Relaxed structures from a DFT study of interstitial Si in OsSi (Pm-3m)

They can include metastable forms and reference structures, such as a clean host or a free molecule. Learned potentials proposed many of the starting structures, and made any amorphous part.

A periodic cell (Os54Si55), relaxed in r2SCAN:
109
Lattice="8.8077 8.8077 0 8.8077 0 8.8077 8.8077 0 -8.8077" pbc="T T T"
Si 10.275 1.469 -8.807
Os 11.886 3.081 -8.807
Os 14.678 5.873 -8.807
Os 17.471 8.665 -8.807
Si 13.243 4.437 -7.312
Si 16.114 7.308 -7.312
Si 10.274 1.469 -6.67
Os 14.678 5.873 -5.87
Os 11.797 2.991 -5.833
Os 17.56 8.754 -5.833
Si 7.321 1.469 -4.384
Si 13.228 1.469 -4.384
Si 10.274 4.422 -4.384
Si 13.226 4.42 -4.367
Si 16.131 4.42 -4.439
Si 13.226 7.325 -4.439
Si 16.131 7.325 -4.367
Si 19.082 7.323 -4.384
Si 10.274 1.469 -4.235
Os 17.56 2.991 -2.973
Os 11.797 8.754 -2.973
Os 5.88 0 -2.935
Os 8.806 0 -2.924
Os 11.743 0 -2.924
Os 14.669 0 -2.935
Os 5.88 2.938 -2.935
Os 8.806 2.937 -2.924
Os 11.743 2.937 -2.924
Os 14.669 2.938 -2.935
Os 8.805 5.864 -2.935
Os 11.743 5.864 -2.935
Os 14.678 5.873 -2.936
Os 17.613 5.882 -2.935
Os 20.551 5.882 -2.935
Si 4.432 1.469 -1.474
Si 7.346 1.469 -1.46
Si 13.203 1.469 -1.46
Si 16.117 1.469 -1.474
Si 7.347 4.397 -1.453
Si 10.274 4.397 -1.46
Si 13.202 4.397 -1.453
Si 16.114 4.437 -1.494
Si 19.082 4.434 -1.474
Si 10.275 7.311 -1.474
Si 13.243 7.308 -1.494
Si 16.154 7.349 -1.453
Si 19.082 7.348 -1.46
Si 22.01 7.349 -1.453
Si 10.274 1.469 -1.441
Os 5.905 0.008 0.001
Os 8.817 0.011 0.001
Os 11.732 0.011 0.001
Os 14.644 0.008 0.001
Os 5.905 2.929 0.001
Os 8.817 2.926 0.001
Os 11.732 2.926 0.001
Os 14.644 2.929 0.001
Os 17.471 3.08 0.001
Os 8.814 5.838 0.001
Os 11.735 5.838 0.001
Os 14.678 5.873 0.001
Os 17.622 5.907 0.001
Os 20.543 5.907 0.001
Os 11.886 8.665 0.001
Si 10.274 1.469 1.442
Si 4.432 1.469 1.475
Si 7.346 1.469 1.461
Si 13.203 1.469 1.461
Si 16.117 1.469 1.475
Si 7.347 4.397 1.454
Si 10.274 4.397 1.461
Si 13.202 4.397 1.454
Si 16.114 4.437 1.496
Si 19.082 4.434 1.475
Si 10.275 7.311 1.475
Si 13.243 7.308 1.496
Si 16.154 7.349 1.454
Si 19.082 7.348 1.461
Si 22.01 7.349 1.454
Os 5.88 0 2.936
Os 8.806 0 2.926
Os 11.743 0 2.925
Os 14.669 0 2.936
Os 5.88 2.938 2.936
Os 8.806 2.937 2.925
Os 11.743 2.937 2.926
Os 14.669 2.938 2.936
Os 8.806 5.864 2.936
Os 11.744 5.864 2.936
Os 14.678 5.873 2.937
Os 17.613 5.882 2.936
Os 20.551 5.882 2.936
Os 17.559 2.991 2.974
Os 11.797 8.754 2.974
Si 10.274 1.469 4.236
Si 7.321 1.469 4.385
Si 13.228 1.469 4.385
Si 10.274 4.422 4.385
Si 13.226 4.42 4.369
Si 16.131 4.42 4.44
Si 13.226 7.325 4.44
Si 16.131 7.325 4.369
Si 19.082 7.323 4.385
Os 11.797 2.992 5.835
Os 17.56 8.754 5.835
Os 14.678 5.873 5.872
Si 10.274 1.469 6.671
Si 13.243 4.437 7.313
Si 16.114 7.308 7.313

A periodic cell (Os54Si55), relaxed in r2SCAN:
109
Lattice="8.8077 8.8077 0 8.8077 0 8.8077 8.8077 0 -8.8077" pbc="T T T"
Si 10.334 2.091 -7.341
Si 13.233 4.427 -7.341
Si 16.229 7.433 -7.341
Si 18.755 8.807 -7.342
Os 14.681 5.878 -5.873
Os 8.768 2.961 -5.809
Os 11.793 2.979 -5.816
Os 17.576 5.845 -5.809
Os 20.598 8.807 -5.768
Os 8.676 -0.001 -5.504
Si 13.214 1.467 -4.399
Si 10.275 4.42 -4.39
Si 16.133 4.379 -4.4
Si 13.236 4.453 -4.4
Si 13.207 7.352 -4.414
Si 7.281 1.521 -4.328
Si 10.274 1.482 -4.335
Si 16.089 7.285 -4.328
Si 19.082 7.324 -4.335
Os 14.671 2.936 -2.951
Os 5.863 2.936 -2.924
Os 8.802 2.941 -2.914
Os 11.741 2.934 -2.925
Os 11.741 5.872 -2.949
Os 14.671 5.87 -2.924
Os 17.61 5.865 -2.914
Os 20.549 5.872 -2.925
Os 14.674 8.807 -2.919
Os 20.555 8.807 -2.901
Os 17.634 8.807 -2.779
Si 4.406 1.467 -1.476
Si 13.207 1.454 -1.461
Si 16.089 1.521 -1.547
Si 7.326 4.379 -1.475
Si 10.275 4.386 -1.484
Si 13.236 4.353 -1.475
Si 16.133 4.427 -1.475
Si 19.082 4.42 -1.484
Si 10.274 7.325 -1.54
Si 13.214 7.338 -1.476
Si 22.015 7.352 -1.461
Si 7.341 1.452 -1.439
Si 10.275 1.463 -1.438
Si 19.083 7.343 -1.438
Si 16.149 7.354 -1.439
Os 17.576 2.961 -0.065
Os 8.768 5.845 -0.066
Os 11.793 5.827 -0.058
Os 11.791 8.807 -0.107
Os 5.876 2.935 0.001
Os 8.806 2.929 0.002
Os 11.746 2.922 0.003
Os 14.681 2.928 -0.002
Os 14.684 5.871 0.001
Os 17.614 5.876 0.002
Os 20.554 5.884 0.003
Os 23.489 5.878 -0.002
Os 14.676 8.807 0.01
Os 17.606 8.807 0.047
Os 20.541 8.807 0.009
Os 23.462 8.807 -0.019
Si 10.274 1.441 1.466
Si 13.235 1.446 1.466
Si 16.229 1.373 1.466
Si 4.396 1.459 1.467
Si 7.336 1.465 1.466
Si 10.263 4.261 1.466
Si 7.329 4.41 1.466
Si 13.233 4.379 1.466
Si 16.137 4.396 1.467
Si 19.071 4.545 1.466
Si 10.334 6.715 1.467
Si 13.204 7.347 1.467
Si 16.144 7.34 1.466
Si 19.082 7.365 1.466
Si 22.042 7.359 1.466
Os 5.876 2.935 2.932
Os 8.807 2.93 2.931
Os 11.746 2.922 2.93
Os 14.681 2.928 2.935
Os 14.684 5.871 2.932
Os 17.614 5.876 2.931
Os 20.554 5.884 2.93
Os 14.676 8.807 2.923
Os 17.606 8.807 2.886
Os 20.541 8.807 2.924
Os 11.793 5.827 2.991
Os 23.463 8.807 2.953
Si 7.341 1.452 4.372
Si 10.275 1.462 4.371
Si 13.207 1.454 4.394
Si 10.275 4.386 4.417
Si 13.236 4.353 4.408
Si 16.133 4.427 4.408
Si 13.214 7.338 4.409
Si 19.083 7.343 4.371
Si 16.149 7.354 4.372
Os 17.634 8.807 5.711
Os 11.748 -0.001 5.834
Os 8.802 2.941 5.847
Os 17.61 5.865 5.847
Os 11.741 2.934 5.858
Os 14.671 5.869 5.857
Os 14.674 8.807 5.852
Si 10.274 1.481 7.268
Si 13.236 4.452 7.333
Si 16.089 7.285 7.26
Os 17.483 8.807 8.435
Os 11.793 2.979 8.75
